Relaxed structures: amorphous Co53B25Fe22

A learned potential made each cell by melting and quenching, and DFT then relaxed it at 0 K.

A cell of the glass, with its volume free (25 B, 53 Co and 22 Fe atoms), relaxed in r2SCAN:
100
Lattice="9.8903 0 0 0 9.8903 0 0 0 9.8903" pbc="T T T"
Fe 9.821 2.766 0.086
Co 0.861 4.9 0.096
Co 0.517 8.266 0.072
B 5.485 0.467 0.197
Co 3.447 4.921 0.164
Co 1.778 0.538 0.438
B 9.603 0.474 0.515
B 2.046 6.59 0.517
B 8.33 6.908 0.675
B 7.558 3.025 0.789
Fe 4.417 6.837 0.849
Co 2.17 3.072 0.894
Co 8.415 4.895 0.92
Co 5.783 4.184 1.049
Co 4.105 1.966 1.26
B 8.094 9.887 1.296
Co 6.238 8.779 1.367
Co 4.009 9.465 1.37
Fe 6.435 1.511 1.733
Co 0.157 6.568 1.654
B 0.886 1.815 1.884
Co 6.675 6.251 2.035
Fe 2.182 8.15 2.013
Co 8.755 1.813 2.062
B 4.014 4.318 2.096
Co 2.302 5.381 2.175
Co 8.269 8.073 2.29
Co 0.213 3.961 2.404
Co 0.21 9.686 2.385
Co 7.415 3.685 2.767
Co 2.45 0.832 2.877
B 7.798 0.136 3.006
B 5.68 4.87 3.08
Co 4.478 7.27 3.081
Co 5.048 2.931 3.233
B 6.408 7.874 3.178
B 0.64 5.699 3.344
Fe 5.394 0.232 3.392
Fe 2.552 3.139 3.402
Co 8.476 5.559 3.795
Co 0.418 2.028 3.918
Co 9.847 7.551 3.88
B 1.457 9.004 3.874
Co 2.218 6.781 4.022
Co 3.932 5.081 4.108
Co 7.642 1.647 4.344
Co 3.416 9.019 4.273
B 8.731 3.407 4.376
Co 6.182 6.351 4.613
Co 7.382 8.744 4.612
B 5.377 8.336 4.67
Fe 9.427 9.732 4.666
Co 3.859 1.393 4.954
B 5.748 2.086 4.955
Fe 6.586 3.973 5.012
Fe 0.59 4.583 5.04
B 4.297 3.325 5.077
Co 1.725 0.574 5.375
Co 3.982 7.129 5.627
Co 5.954 0.334 5.75
Fe 8.496 6.91 5.833
Co 2.262 3.042 5.879
Fe 1.343 8.017 5.854
Fe 9.685 2.039 6.157
Co 2.268 5.7 6.227
Co 4.732 4.904 6.301
Co 8.495 4.376 6.359
B 0.244 9.798 6.604
Fe 6.055 7.985 6.677
Co 4.006 9.331 6.722
B 2.979 1.213 6.846
B 0.278 6.097 6.833
Co 8.085 9.58 6.835
Co 7.315 2.137 6.899
Fe 4.64 2.481 7.097
B 6.382 3.856 7.139
Co 6.747 5.854 7.14
B 2.808 7.783 7.287
Fe 0.506 4.165 7.688
Co 9.758 8.103 7.657
B 7.749 7.649 7.765
Co 1.886 9.608 7.763
Fe 2.914 4.289 7.923
Fe 6.161 0.329 8.047
B 9.026 2.487 8.049
Fe 4.296 6.585 8.007
Co 9.781 0.633 8.422
Fe 1.829 2.169 8.351
Co 1.626 6.507 8.381
Co 8.886 6.136 8.595
Co 5.248 4.508 8.658
Fe 7.722 3.947 8.765
Co 3.831 0.803 8.89
Co 5.243 8.475 9.141
Co 5.796 2.33 9.297
B 3.804 2.901 9.261
Fe 2.89 8.327 9.413
Co 7.886 1.348 9.533
Fe 6.596 6.447 9.467
Co 8.054 8.662 9.477

A cell of the glass, with its volume free (25 B, 53 Co and 22 Fe atoms), relaxed in r2SCAN:
100
Lattice="9.9029 0 0 0 9.9029 0 0 0 9.9029" pbc="T T T"
Co 5.513 3.574 0.021
Co 6.549 1.603 0.131
B 0.314 3.377 0.103
Fe 8.333 0.033 0.205
B 3.868 4.562 0.323
Co 5.486 5.934 0.43
Co 0.854 9.591 0.529
Co 6.972 7.947 0.693
Co 1.328 7.406 0.758
Fe 3.939 2.013 1.029
Fe 3.31 9.057 1.067
Co 1.175 2.019 1.304
Fe 8.638 2.268 1.423
Co 2.18 4.289 1.399
Fe 7.234 4.527 1.389
B 5.073 7.827 1.36
B 9.076 8.443 1.456
Co 5.599 9.823 1.457
Fe 3.514 6.47 1.706
Fe 8.68 6.439 1.867
Co 9.789 4.239 1.954
B 1.876 0.46 2.247
B 7.374 0.762 2.272
Co 4.638 4.289 2.418
Co 9.489 0.294 2.46
Co 6.388 2.55 2.463
Co 1.321 6.161 2.587
Fe 6.219 6.516 2.592
Co 2.12 8.397 2.997
Co 3.698 0.4 3.145
B 2.86 4.823 3.147
Co 7.458 8.765 3.104
Fe 2.591 2.589 3.164
Co 9.736 7.962 3.345
B 6.477 4.613 3.447
Co 4.779 8.192 3.402
B 4.648 2.304 3.501
Co 0.257 2.247 3.615
B 9.631 5.708 3.665
Co 8.344 3.969 3.803
Co 5.894 0.625 3.873
Co 1.16 4.393 4.155
Co 3.194 6.421 4.241
Co 1.597 0.579 4.332
Co 7.972 1.559 4.263
B 9.292 0.077 4.418
Fe 7.876 6.434 4.367
Co 3.684 3.963 4.814
Co 5.386 5.817 4.765
Fe 6.018 3.172 4.945
B 8.549 8.324 4.888
Fe 1.045 6.788 5.111
B 4.824 9.42 5.109
Co 2.853 8.687 5.226
Co 3.888 1.367 5.303
B 9.833 3.222 5.327
B 4.528 7.668 5.502
Fe 6.536 8.118 5.557
Co 1.874 2.67 5.736
Co 0.47 8.936 5.65
B 2.184 5.094 5.778
Fe 9.329 5.134 5.795
Co 6.127 1.07 6.344
Fe 9.897 1.36 6.323
Co 8.101 3.091 6.312
Co 8.098 9.753 6.269
B 4.882 4.148 6.44
Co 6.881 5.403 6.469
Co 2.129 0.355 6.849
Co 3.243 6.761 6.799
Fe 8.912 7.385 6.812
B 5.273 6.989 6.938
B 1.501 7.884 7.003
Fe 4.317 9.349 7.163
Co 3.014 4.191 7.272
Co 1.092 5.793 7.377
B 1.948 2.182 7.672
Fe 6.297 3.235 7.673
Fe 0.297 3.571 7.663
Fe 4.243 2.035 7.993
Co 0.124 9.341 8.034
Co 8.003 1.331 8.095
Co 4.933 5.348 8.074
Co 8.588 5.374 8.064
Co 6.845 7.14 8.234
B 8.056 8.849 8.223
B 0.908 7.304 8.617
Co 6.225 9.623 8.558
Co 2.504 8.515 8.697
B 6.742 4.972 8.928
Co 0.261 1.608 8.993
Fe 4.665 7.779 9.122
Co 2.784 5.946 9.229
Co 2.553 0.89 9.251
Co 2.227 3.316 9.279
Co 8.258 3.403 9.282
B 4.444 0.208 9.43
Co 9.039 7.568 9.479
Fe 0.379 5.411 9.745
B 7.737 6.081 9.875

A cell of the glass, with its volume free (25 B, 53 Co and 22 Fe atoms), relaxed in r2SCAN:
100
Lattice="9.8855 0 0 0 9.8855 0 0 0 9.8855" pbc="T T T"
Fe 0.591 6.098 0.042
Co 8.251 9.732 0.049
B 8.997 1.773 0.12
Fe 5.33 7.559 0.171
Fe 2.653 7.914 0.329
Co 3.234 3.118 0.383
Co 6.45 5.506 0.46
Fe 8.337 7.428 0.499
Co 0.868 0.293 0.752
Fe 5.629 3.291 0.752
Co 8.129 3.585 0.833
Co 3.843 5.562 0.833
B 1.921 4.597 0.886
B 8.659 5.494 0.894
B 0.553 8.062 1.089
Co 3.192 0.532 1.199
Co 5.64 0.101 1.39
B 1.873 2.123 1.403
Fe 7.522 1.493 1.753
Co 0.188 4.533 1.969
B 5.435 6.454 1.982
Co 9.858 2.037 2.068
Fe 2.025 6.341 2.146
Co 6.769 8.009 2.096
Co 9.076 9.316 2.299
Co 4.16 8.029 2.413
Co 1.793 8.759 2.531
Fe 4.629 2.187 2.58
B 6.707 3.349 2.586
Co 7.546 5.43 2.609
Fe 9.459 6.929 2.627
Co 2.655 3.852 2.651
Co 5.021 4.612 2.689
B 4.012 0.151 3.012
B 7.3 9.789 3.174
Fe 2.194 1.326 3.375
B 8.596 1.107 3.481
B 0.867 3.239 3.481
Co 8.565 3.408 3.578
B 1.192 7.298 3.852
B 2.962 7.344 3.855
Co 6.645 1.757 3.952
Co 5.805 6.626 3.96
Co 1.051 5.225 4.103
Co 5.6 9.374 4.145
Co 7.767 7.929 4.153
Co 3.498 5.427 4.441
Co 0.471 9.187 4.411
Fe 0.192 1.684 4.642
Fe 6.559 4.29 4.557
Co 3.046 9.236 4.637
Co 4.202 1.539 4.861
Co 2.294 3.155 5.046
B 0.197 3.636 5.106
Co 8.157 0.136 5.212
Co 9.549 6.872 5.172
B 5.996 2.62 5.603
Fe 4.47 7.603 5.585
Fe 1.962 7.222 5.676
B 6.245 0.86 5.813
B 5.39 5.597 5.774
Co 8.085 2.48 5.89
Co 4.397 3.737 5.98
Co 7.287 6.469 5.983
Co 1.891 0.852 6.149
Co 8.879 4.746 6.227
B 8.328 8.241 6.168
Fe 1.483 5.017 6.418
B 9.644 1.021 6.466
Co 6.331 8.78 6.463
B 2.634 8.903 6.69
Co 4.328 0.284 6.822
Co 0.253 8.932 6.775
Fe 0.688 2.878 7.006
Co 6.629 4.293 6.98
Fe 3.69 5.743 6.951
Co 5.762 2.086 7.46
Co 9.725 6.615 7.476
Fe 7.932 0.442 7.591
Co 3.036 2.499 7.641
Co 5.87 6.446 7.861
Fe 2.015 7.248 8.006
Co 4.184 8.126 7.953
Fe 8.51 3.005 8.189
B 0.176 4.6 8.166
Co 7.849 7.884 8.158
Co 0.29 1.008 8.448
Fe 4.689 4.239 8.592
Co 2.515 9.814 8.565
Co 2.278 4.817 8.736
Co 8.198 5.372 8.727
Co 6.014 9.496 8.739
B 3.889 6.332 8.91
B 6.758 3.842 8.963
Co 0.251 8.501 9.05
Fe 4.465 1.407 9.273
Co 6.893 1.753 9.439
B 2.072 1.669 9.479
B 4.213 9.258 9.728
Co 0.672 3.2 9.762

A cell of the glass, with its volume free (25 B, 53 Co and 22 Fe atoms), relaxed in r2SCAN:
100
Lattice="9.9068 0 0 0 9.9068 0 0 0 9.9068" pbc="T T T"
Co 9.25 6.762 0.091
Co 3.363 4.212 0.168
Co 1.092 5.104 0.215
Co 6.809 6.202 0.342
Co 5.966 8.618 0.711
Co 9.276 9.258 0.659
Co 8.407 4.389 0.796
Fe 5.14 0.844 1.044
Co 9.015 1.814 0.983
Co 1.469 2.817 0.956
Co 1.294 7.785 1.049
Fe 1.374 0.413 1.114
Co 6.678 2.563 1.1
Co 3.555 8.853 1.051
Co 3.089 6.28 1.436
Fe 3.972 2.819 1.854
Co 7.946 7.724 1.891
B 3.265 0.806 2.044
Fe 5.534 4.554 2.07
Fe 9.812 5.833 2.14
Co 7.181 0.269 2.225
Fe 5.335 7.053 2.231
Co 2.06 4.484 2.595
B 0.088 8.37 2.609
B 7.496 3.682 2.721
Co 9.823 3.289 2.78
Co 9.689 0.718 2.886
B 8.065 2.027 2.869
Co 7.483 5.659 2.937
B 3.371 7.809 2.882
Co 2.118 9.342 3.048
Co 2.019 2.014 3.187
Co 4.679 9.626 3.173
B 8.47 9.055 3.338
Co 1.522 6.981 3.369
Co 6.055 2.224 3.47
B 3.99 1.539 3.575
Co 3.888 5.893 3.717
Co 6.59 8.232 3.9
Co 3.902 3.562 4.147
B 4.603 7.921 4.148
Fe 8.856 7.183 4.174
B 1.503 3.607 4.396
Co 0.159 5.13 4.358
Co 8.324 3.187 4.646
Co 0.378 9.066 4.61
Co 7.75 0.617 4.652
Co 6.163 4.49 4.761
B 6.914 6.373 4.79
Co 0.477 1.671 4.917
Fe 2.675 0.538 5.134
Co 2.811 8.008 5.175
Co 4.968 1.305 5.342
B 0.98 7.01 5.257
B 6.761 2.283 5.536
Co 2.357 5.427 5.521
Co 5.076 6.722 5.609
B 4.39 4.787 5.766
Co 8.336 5.519 5.971
Fe 7.203 8.024 6.122
Co 4.825 9.058 6.097
B 8.765 9.518 6.112
Fe 2.775 3.102 6.154
Co 0.416 3.751 6.238
B 0.497 5.853 6.509
Co 9.51 7.66 6.474
Co 8.839 1.542 6.723
Co 5.177 3.1 6.739
Fe 0.928 9.722 6.807
Fe 6.675 0.529 7.022
B 1.075 1.881 6.979
Co 7.463 3.625 6.951
B 2.974 9.173 6.955
Fe 6.071 5.581 7.332
Fe 3.277 1.207 7.44
Fe 3.49 7.247 7.483
B 1.709 5.213 7.597
Co 3.673 4.825 7.663
B 9.682 2.872 7.906
Co 8.013 6.75 8.079
Fe 8.793 9.127 8.189
Fe 9.489 4.871 8.26
Fe 6.119 8.043 8.268
B 3.889 2.992 8.402
Co 1.765 3.267 8.408
Fe 0.967 7.164 8.373
Co 4.411 9.434 8.723
Co 5.512 1.731 8.752
B 7.53 4.864 8.819
Fe 0.348 1.15 8.922
Co 2.03 9.234 8.891
Co 7.928 2.689 8.95
B 2.637 5.91 9.034
Fe 5.679 4.059 9.347
Fe 7.295 0.446 9.6
B 9.86 3.294 9.641
Co 4.63 6.392 9.55
B 2.858 7.555 9.586
B 7.701 8.102 9.733
Co 3.133 1.524 9.801
